Relaxed crystal structures

NaAlO2 (Fd-3m), relaxed in r2SCAN:
{"group": "Fd-3m", "origin": 2, "cell": {"a": 7.936}, "sites": [["Na", "8a", 0.125, 0.125, 0.125], ["Al", "8b", 0.375, 0.375, 0.375], ["O", "16d", 0.5, 0.5, 0.5]]}
